Relaxed structures from a DFT study of interstitial B in a stack of amorphous HfO2 between Ru(0001) electrodes

They can include metastable forms and reference structures, such as a clean host or a free molecule. Learned potentials proposed many of the starting structures, and made any amorphous part.

A periodic cell (BHf43O86Ru75), relaxed in r2SCAN:
205
Lattice="9.7515 0 0 0.3751 9.7442 0 0.8912 0.2495 27.3937" pbc="T T T"
Ru 9.512 0.295 0.024
Ru 2.352 0.937 0.036
Ru 7.614 2.253 0.025
Ru 8.349 4.772 0.037
Ru 9.118 7.363 0.007
Ru 0.447 2.801 0.107
Ru 3.88 0.459 2.036
Ru 6.488 1.113 2.011
Ru 4.617 3.07 2.017
Ru 2.751 5.036 1.976
Ru 5.364 5.691 1.988
Ru 7.98 6.308 2.022
Ru 0.871 6.953 2.015
Ru 3.51 7.61 1.988
Ru 6.132 8.266 1.971
Ru 8.734 8.903 2.036
Ru 1.628 9.562 2.045
Ru 9.118 1.752 2.109
Ru 2.001 2.42 2.132
Ru 7.249 3.706 2.109
Ru 9.879 4.377 2.104
Ru 9.487 0.226 4.199
Ru 2.394 0.896 4.181
Ru 5.011 1.542 4.179
Ru 7.608 2.184 4.187
Ru 0.505 2.849 4.198
Ru 3.135 3.538 4.187
Ru 5.736 4.181 4.16
Ru 8.378 4.809 4.19
Ru 1.287 5.459 4.181
Ru 3.881 6.097 4.164
Ru 6.492 6.755 4.175
Ru 9.132 7.399 4.177
Ru 2.016 8.035 4.177
Ru 4.643 8.685 4.166
Ru 7.246 9.337 4.171
Ru 3.876 0.423 6.293
Ru 6.528 1.094 6.32
Ru 9.123 1.764 6.315
Ru 2.018 2.424 6.305
Ru 4.639 3.074 6.294
Ru 7.216 3.703 6.295
Ru 9.885 4.375 6.301
Ru 2.758 5.025 6.341
Ru 8.007 6.298 6.319
Ru 0.864 6.965 6.337
Ru 3.521 7.606 6.31
Ru 8.732 8.898 6.348
Ru 1.62 9.546 6.291
Ru 5.379 5.658 6.371
Ru 6.12 8.266 6.355
Ru 0.562 2.818 8.339
Ru 8.391 4.706 8.35
Ru 1.996 8.048 8.349
Ru 9.551 0.252 8.391
Ru 2.355 0.875 8.369
Ru 4.988 1.541 8.358
Ru 7.593 2.223 8.36
Ru 3.172 3.482 8.429
Ru 5.737 4.134 8.419
Ru 1.238 5.449 8.421
Ru 6.563 6.759 8.43
Ru 9.144 7.39 8.379
Ru 4.601 8.698 8.424
Ru 3.876 6.12 8.48
Ru 7.2 9.411 8.451
O 0.958 1.383 9.864
B 4.34 2.606 9.97
O 8.649 3.491 10.215
O 7.523 7.04 10.395
O 6.579 0.211 10.604
O 1.162 5.378 10.591
O 3.611 6.056 10.827
Hf 2.018 7.432 10.927
Hf 8.793 5.469 10.981
Hf 4.579 0.179 11.104
Hf 2.634 4.103 11.091
Hf 5.625 6.305 11.142
Hf 9.47 1.997 11.34
O 4.207 2.348 11.327
O 2.996 9.08 11.647
O 9.636 9.821 11.638
O 6.921 4.883 11.689
O 9.82 7.277 11.673
Hf 8.095 8.664 11.697
O 5.748 8.167 11.95
O 1.201 3.081 12.066
O 3.428 4.28 12.924
O 9.198 4.862 12.965
O 2.196 7.067 13.133
O 4.34 0.548 13.183
O 5.304 6.054 13.242
O 7.935 7.028 13.205
O 8.984 1.996 13.427
O 7.492 9.468 13.541
Hf 2.788 9.405 13.717
Hf 4.301 2.555 13.781
O 6.171 3.126 13.751
Hf 7.205 4.79 13.775
Hf 9.997 6.679 13.768
O 2.155 1.665 13.902
Hf 6.178 7.889 14.04
Hf 0.745 3.046 14.317
Hf 3.513 5.927 14.316
O 10.382 8.807 14.405
O 1.445 5.063 14.575
O 4.208 8.071 14.564
Hf 8.367 0.645 14.834
O 6.718 6.179 15.247
O 8.59 4.008 15.311
O 4.159 4.281 15.296
O 4.324 1.673 15.676
O 9.529 6.658 15.817
O 2.627 9.54 15.843
O 9.826 1.654 15.974
O 6.357 8.652 15.963
O 7.252 1.578 16.221
O 2.571 6.802 16.152
O 1.879 3.191 16.261
Hf 1.099 8.39 16.526
O 8.815 8.977 16.508
Hf 4.589 9.526 16.478
Hf 1.28 5.168 16.679
Hf 7.589 7.107 16.806
Hf 3.978 3.223 16.979
Hf 7.92 3.402 17.078
O 5.897 3.613 17.701
O 5.292 6.535 17.698
Hf 0.962 1.979 17.822
O 3.028 4.829 17.847
O 7.827 5.391 17.883
Hf 7.411 0.317 17.968
O 5.445 0.707 17.98
O 9.899 3.98 17.964
O 0.993 6.72 18.083
O 3.812 8.805 18.137
O 2.986 1.842 18.249
O 1.045 9.666 18.17
Hf 3.317 6.838 18.382
O 8.482 1.991 18.494
O 7.451 8.143 18.543
Hf 5.99 5.23 19.006
Hf 4.305 0.815 19.666
Hf 9.583 5.528 19.739
O 4.28 6.063 20.057
O 2.413 7.593 20.056
O 8.608 9.778 20.074
O 7.33 6.166 20.238
Hf 1.006 9.037 20.204
O 1.541 4.843 20.322
O 10.39 1.603 20.413
O 8.444 3.963 20.38
O 5.516 8.778 20.408
O 9.493 7.46 20.455
O 6.133 1.466 20.621
O 5.614 4.087 20.664
Hf 7.442 8.131 20.714
Hf 8.331 2.012 20.821
O 3.179 9.752 20.783
O 3.593 2.486 20.875
Hf 3.216 4.57 21.312
Hf 4.001 7.794 21.39
Hf 7.03 5.038 21.979
Hf 1.997 1.457 22.071
Hf 5.32 2.438 22.229
O 5.895 6.87 22.178
O 1.218 9.3 22.214
O 2.95 6.251 22.434
O 7.307 3.038 22.459
O 8.895 5.676 22.461
O 2.012 3.453 22.707
O 7.703 8.607 22.747
O 8.868 1.289 22.755
O 4.758 4.256 22.932
O 3.968 1.163 22.986
O 4.066 8.353 23.369
Hf 9.431 9.11 23.58
O 6.963 5.338 24.087
O 10.39 7.404 24.069
Hf 6.192 7.474 24.125
O 1.713 1.28 24.155
Hf 2.657 6.907 24.314
Hf 7.988 2.231 24.374
O 5.984 2.357 24.424
Hf 9.142 5.791 24.41
O 9.362 3.681 24.469
Hf 3.548 0.249 24.744
Hf 1.646 3.251 24.727
Hf 5.339 4.296 24.944
O 4.613 6.303 25.032
O 1.611 5.328 25.057
O 8.462 0.424 25.189
O 7.96 7.375 25.157
O 5.697 9.105 25.233
O 3.57 3.459 25.3
O 2.618 8.605 25.397
Ru 5.901 1.843 27.34
Ru 2.052 5.649 27.308
Ru 4.745 6.331 27.266
Ru 7.466 6.997 27.261
Ru 5.54 8.987 27.314
Ru 8.196 9.661 27.304
Ru 3.924 3.705 27.372
Ru 6.689 4.387 27.381
Ru 2.865 8.339 27.389

A periodic cell (BHf43O86Ru75), relaxed in r2SCAN:
205
Lattice="9.7515 0 0 0.3751 9.7442 0 0.8912 0.2495 27.3937" pbc="T T T"
Ru 9.424 0.254 0.009
Ru 2.28 0.899 0.037
Ru 7.528 2.218 0.017
Ru 8.268 4.734 0.027
Ru 0.367 2.763 0.087
Ru 3.789 0.416 2.033
Ru 6.411 1.072 2.009
Ru 4.527 3.032 2.008
Ru 2.665 5.001 1.966
Ru 5.271 5.654 1.981
Ru 7.9 6.268 2.016
Ru 0.785 6.917 1.997
Ru 3.421 7.571 1.981
Ru 6.047 8.227 1.973
Ru 8.645 8.863 2.026
Ru 1.538 9.52 2.045
Ru 9.029 1.717 2.105
Ru 1.907 2.381 2.11
Ru 7.166 3.659 2.102
Ru 9.788 4.335 2.088
Ru 4.923 1.51 4.144
Ru 5.647 4.139 4.146
Ru 9.389 0.192 4.173
Ru 2.287 0.854 4.176
Ru 7.527 2.136 4.192
Ru 0.404 2.804 4.19
Ru 3.029 3.497 4.159
Ru 8.286 4.771 4.184
Ru 1.187 5.426 4.156
Ru 3.781 6.057 4.164
Ru 6.405 6.716 4.163
Ru 9.039 7.363 4.175
Ru 1.917 7.99 4.169
Ru 4.547 8.636 4.157
Ru 7.151 9.296 4.168
Ru 3.801 0.408 6.273
Ru 6.398 1.058 6.321
Ru 9.044 1.696 6.345
Ru 1.901 2.378 6.287
Ru 4.531 3.032 6.263
Ru 7.133 3.661 6.285
Ru 9.795 4.331 6.303
Ru 2.651 4.98 6.328
Ru 7.909 6.254 6.312
Ru 0.769 6.908 6.333
Ru 3.411 7.564 6.318
Ru 6.023 8.21 6.322
Ru 1.476 9.495 6.286
Ru 5.283 5.613 6.354
Ru 8.648 8.871 6.356
Ru 2.336 0.663 8.294
Ru 4.87 1.516 8.323
Ru 7.472 2.153 8.335
Ru 5.637 4.08 8.346
Ru 8.288 4.694 8.346
Ru 10.068 2.822 8.402
Ru 3.088 3.475 8.368
Ru 1.173 5.423 8.446
Ru 6.439 6.693 8.4
Ru 8.993 7.315 8.393
Ru 1.884 8.015 8.352
Ru 4.528 8.665 8.407
Ru 7.081 9.374 8.416
Ru 9.403 0.164 8.477
Ru 3.796 6.029 8.482
B 1.982 2.201 9.556
O 8.935 3.504 10.258
O 7.716 7.107 10.313
O 6.502 0.308 10.486
O 1.312 5.335 10.62
O 9.218 0.278 10.844
O 3.755 5.907 10.815
O 1.93 1.818 10.861
Hf 2.187 7.32 10.938
Hf 8.976 5.537 10.978
Hf 5.727 6.34 11.109
Hf 4.567 0.326 11.242
Hf 2.824 3.87 11.287
Hf 9.73 2.103 11.451
Hf 8.16 8.781 11.536
O 7.049 4.952 11.637
O 4.324 2.295 11.683
O 9.969 7.411 11.664
O 3.142 9.008 11.704
O 5.909 8.229 11.843
O 1.208 3.458 12.417
O 3.607 4.31 13.037
O 9.197 5.059 12.981
O 5.4 6.15 13.197
O 2.306 7.054 13.168
O 8.02 7.224 13.191
O 4.548 0.356 13.379
O 9.198 1.878 13.407
O 7.661 9.641 13.371
Hf 4.484 2.535 13.796
O 6.335 3.176 13.802
Hf 7.263 4.9 13.75
Hf 10.081 6.751 13.775
Hf 2.882 9.345 13.788
O 2.291 1.618 13.879
Hf 6.242 8.063 13.933
Hf 0.903 3.028 14.43
Hf 3.638 5.94 14.386
O 10.488 8.849 14.393
O 1.536 5.091 14.638
O 4.302 8.005 14.669
Hf 8.419 0.663 14.866
O 6.785 6.266 15.211
O 8.705 4.009 15.298
O 4.303 4.309 15.366
O 4.401 1.675 15.731
O 9.601 6.709 15.818
O 6.508 8.78 15.88
O 2.72 9.542 15.878
O 9.908 1.635 16.019
O 7.323 1.626 16.23
O 2.63 6.838 16.212
O 1.969 3.199 16.307
O 8.904 9.018 16.511
Hf 4.692 9.525 16.485
Hf 1.169 8.421 16.554
Hf 1.35 5.2 16.709
Hf 7.66 7.156 16.762
Hf 4.062 3.233 17.014
Hf 8 3.447 17.069
O 5.979 3.641 17.718
O 5.348 6.591 17.677
Hf 1.022 2 17.884
O 3.1 4.856 17.878
O 7.886 5.441 17.858
Hf 7.476 0.353 17.971
O 5.517 0.736 17.993
O 9.955 4.006 17.977
O 1.027 6.752 18.104
O 3.903 8.85 18.173
O 1.117 9.683 18.197
O 3.04 1.87 18.298
Hf 3.379 6.878 18.384
O 8.537 2.025 18.505
O 7.507 8.177 18.525
Hf 6.048 5.276 18.984
Hf 4.35 0.821 19.662
Hf 9.627 5.558 19.746
O 4.34 6.104 20.054
O 2.46 7.613 20.059
O 8.661 9.803 20.074
O 7.371 6.203 20.236
Hf 1.056 9.053 20.216
O 1.581 4.862 20.327
O 10.441 1.636 20.399
O 8.472 3.995 20.368
O 5.568 8.798 20.425
O 9.54 7.484 20.479
O 6.185 1.486 20.627
O 5.643 4.12 20.641
Hf 7.494 8.165 20.711
Hf 8.363 2.047 20.814
O 3.223 9.77 20.791
O 3.639 2.502 20.886
Hf 3.274 4.593 21.291
Hf 4.046 7.816 21.394
Hf 7.042 5.063 21.97
Hf 2.042 1.488 22.064
Hf 5.354 2.449 22.228
O 5.92 6.889 22.188
O 1.264 9.331 22.221
O 2.986 6.266 22.424
O 7.338 3.068 22.453
O 8.911 5.685 22.459
O 8.895 1.313 22.744
O 2.051 3.479 22.702
O 7.742 8.618 22.758
O 4.8 4.276 22.916
O 4.001 1.174 22.992
O 4.094 8.361 23.377
Hf 9.473 9.142 23.574
O 1.735 1.303 24.145
O 6.975 5.358 24.085
O 10.393 7.413 24.052
Hf 6.202 7.484 24.134
Hf 2.664 6.913 24.299
Hf 8.011 2.249 24.364
O 6.006 2.369 24.406
Hf 9.146 5.806 24.405
O 9.376 3.702 24.467
Hf 3.549 0.255 24.739
Hf 1.662 3.272 24.712
Hf 5.356 4.304 24.938
O 4.611 6.304 25.032
O 1.608 5.346 25.057
O 8.506 0.449 25.191
O 7.959 7.375 25.195
O 5.696 9.112 25.25
O 3.58 3.488 25.274
O 2.606 8.611 25.374
Ru 5.815 1.804 27.34
Ru 1.973 5.613 27.294
Ru 4.672 6.303 27.256
Ru 7.385 6.962 27.272
Ru 5.464 8.953 27.318
Ru 8.11 9.621 27.305
Ru 3.841 3.666 27.355
Ru 6.611 4.353 27.387
Ru 9.924 7.575 27.383
Ru 2.79 8.318 27.371

A periodic cell (BHf43O86Ru75), relaxed in r2SCAN:
205
Lattice="9.7515 0 0 0.3751 9.7442 0 0.8912 0.2495 27.3937" pbc="T T T"
Ru 9.431 0.236 0.006
Ru 2.282 0.892 0.022
Ru 7.543 2.207 0.015
Ru 8.276 4.727 0.013
Ru 9.037 7.305 0.001
Ru 0.372 2.745 0.081
Ru 3.803 0.411 2.022
Ru 6.411 1.059 2.011
Ru 4.537 3.015 2.009
Ru 2.674 4.978 1.966
Ru 5.282 5.633 1.986
Ru 7.901 6.244 2.015
Ru 0.798 6.898 2.002
Ru 3.426 7.552 1.975
Ru 6.055 8.211 1.962
Ru 8.651 8.859 2.025
Ru 1.551 9.507 2.019
Ru 9.04 1.702 2.095
Ru 1.92 2.37 2.111
Ru 7.178 3.643 2.119
Ru 9.8 4.319 2.081
Ru 9.048 7.34 4.139
Ru 4.562 8.623 4.132
Ru 9.411 0.173 4.166
Ru 2.3 0.84 4.159
Ru 4.919 1.484 4.174
Ru 7.537 2.122 4.182
Ru 0.424 2.79 4.183
Ru 3.041 3.468 4.182
Ru 5.654 4.115 4.157
Ru 8.298 4.748 4.184
Ru 1.202 5.402 4.174
Ru 3.793 6.033 4.155
Ru 6.406 6.694 4.161
Ru 1.929 7.978 4.157
Ru 7.168 9.276 4.164
Ru 3.757 0.371 6.281
Ru 6.431 1.03 6.301
Ru 9.053 1.685 6.324
Ru 1.917 2.339 6.337
Ru 4.55 3.013 6.278
Ru 7.132 3.642 6.292
Ru 9.804 4.306 6.304
Ru 2.675 4.951 6.342
Ru 7.914 6.238 6.28
Ru 0.77 6.883 6.319
Ru 3.442 7.533 6.293
Ru 6.034 8.201 6.308
Ru 8.667 8.854 6.332
Ru 1.515 9.513 6.253
Ru 5.291 5.59 6.356
Ru 4.88 1.458 8.328
Ru 7.526 2.11 8.318
Ru 1.939 7.942 8.285
Ru 9.437 0.153 8.42
Ru 2.284 0.779 8.409
Ru 0.423 2.815 8.359
Ru 3.068 3.384 8.399
Ru 5.66 4.057 8.428
Ru 8.299 4.638 8.356
Ru 1.168 5.4 8.425
Ru 6.449 6.679 8.388
Ru 8.981 7.28 8.351
Ru 4.577 8.62 8.39
Ru 7.117 9.356 8.413
Ru 3.801 6.062 8.458
O 1.569 9.257 9.732
B 4.526 2.718 9.913
O 8.781 3.616 10.171
O 7.629 7.157 10.319
O 6.585 0.28 10.55
O 1.211 5.429 10.622
O 3.686 6.105 10.775
Hf 8.877 5.597 10.946
Hf 2.081 7.542 10.948
Hf 2.698 4.119 11.005
Hf 4.629 0.284 11.09
Hf 5.673 6.385 11.099
O 4.405 2.477 11.282
O 9.156 0.376 11.364
O 1.413 2.709 11.538
Hf 9.33 2.261 11.56
Hf 8.137 8.764 11.642
O 7.008 4.985 11.654
O 9.889 7.453 11.668
O 3.157 9.073 11.753
O 5.876 8.242 11.935
O 3.361 4.309 12.913
O 9.311 4.824 12.881
O 2.222 6.979 13.072
O 4.388 0.699 13.166
O 5.336 6.108 13.211
O 8.03 7.032 13.179
O 7.606 9.512 13.519
O 9.097 2.046 13.563
O 6.244 3.208 13.69
Hf 7.281 4.864 13.747
Hf 2.882 9.568 13.742
Hf 4.355 2.684 13.768
Hf 10.063 6.714 13.787
O 2.192 1.835 13.925
Hf 6.245 7.924 14.014
Hf 3.544 5.976 14.304
O 10.488 8.854 14.371
O 4.288 8.181 14.515
Hf 0.797 3.074 14.64
O 1.45 5.086 14.699
Hf 8.391 0.664 14.904
O 6.765 6.253 15.213
O 8.594 4.077 15.309
O 4.206 4.315 15.278
O 4.388 1.74 15.687
O 9.584 6.736 15.845
O 2.726 9.646 15.842
O 6.46 8.736 15.925
O 9.861 1.731 16.092
O 2.678 6.876 16.065
O 7.293 1.632 16.239
O 1.944 3.256 16.401
Hf 1.207 8.485 16.531
O 8.913 9.051 16.527
Hf 4.689 9.596 16.471
Hf 1.326 5.303 16.803
Hf 7.634 7.152 16.806
Hf 4.023 3.282 16.996
Hf 7.979 3.474 17.115
O 5.925 3.646 17.732
O 5.377 6.643 17.683
O 7.791 5.432 17.812
O 3.118 4.947 17.86
Hf 7.482 0.365 17.983
O 5.519 0.749 18
Hf 1.007 2.079 18.017
O 9.902 4.036 17.953
O 1.229 6.99 18.017
O 3.876 8.917 18.15
O 1.119 9.765 18.199
O 3.06 1.944 18.335
Hf 3.403 6.95 18.393
O 8.496 2.038 18.545
O 7.518 8.184 18.55
Hf 6.042 5.297 18.974
Hf 4.348 0.837 19.67
O 4.354 6.14 20.049
O 2.454 7.6 20.108
O 8.664 9.796 20.076
Hf 1.068 9.063 20.197
O 7.35 6.2 20.287
O 10.441 1.681 20.392
O 8.335 3.952 20.358
O 1.661 4.762 20.352
Hf 9.625 5.492 20.42
O 5.546 8.796 20.432
O 5.569 4.132 20.642
O 9.538 7.514 20.562
O 6.188 1.459 20.68
Hf 7.47 8.177 20.71
O 3.21 9.78 20.773
Hf 8.321 2.006 20.851
O 3.675 2.46 20.941
Hf 3.385 4.566 21.301
Hf 4.031 7.817 21.425
Hf 6.925 5.018 21.985
Hf 2.052 1.486 22.081
O 5.882 6.878 22.227
O 1.266 9.351 22.203
Hf 5.359 2.372 22.314
O 8.982 5.518 22.365
O 3.019 6.215 22.43
O 7.33 3.043 22.485
O 2.118 3.461 22.732
O 8.85 1.252 22.753
O 7.751 8.559 22.761
O 4.891 4.252 22.931
O 3.992 1.125 23.049
O 4.028 8.337 23.396
Hf 9.495 9.087 23.572
O 10.401 7.305 23.903
O 1.712 1.281 24.148
O 7.039 5.357 24.068
Hf 6.24 7.483 24.16
Hf 2.684 6.856 24.308
Hf 8.042 2.204 24.413
O 9.412 3.662 24.409
O 6.034 2.34 24.456
Hf 9.182 5.759 24.46
Hf 1.69 3.241 24.748
Hf 3.854 9.939 24.784
Hf 5.414 4.298 24.99
O 4.644 6.285 25.02
O 1.597 5.32 25.076
O 8.537 0.379 25.195
O 8.022 7.364 25.179
O 5.681 9.102 25.229
O 3.617 3.516 25.263
O 2.499 8.557 25.365
Ru 5.825 1.787 27.334
Ru 1.984 5.6 27.299
Ru 4.686 6.292 27.259
Ru 7.387 6.944 27.265
Ru 5.47 8.936 27.309
Ru 8.121 9.608 27.304
Ru 3.859 3.661 27.351
Ru 6.63 4.335 27.39
Ru 2.784 8.291 27.369
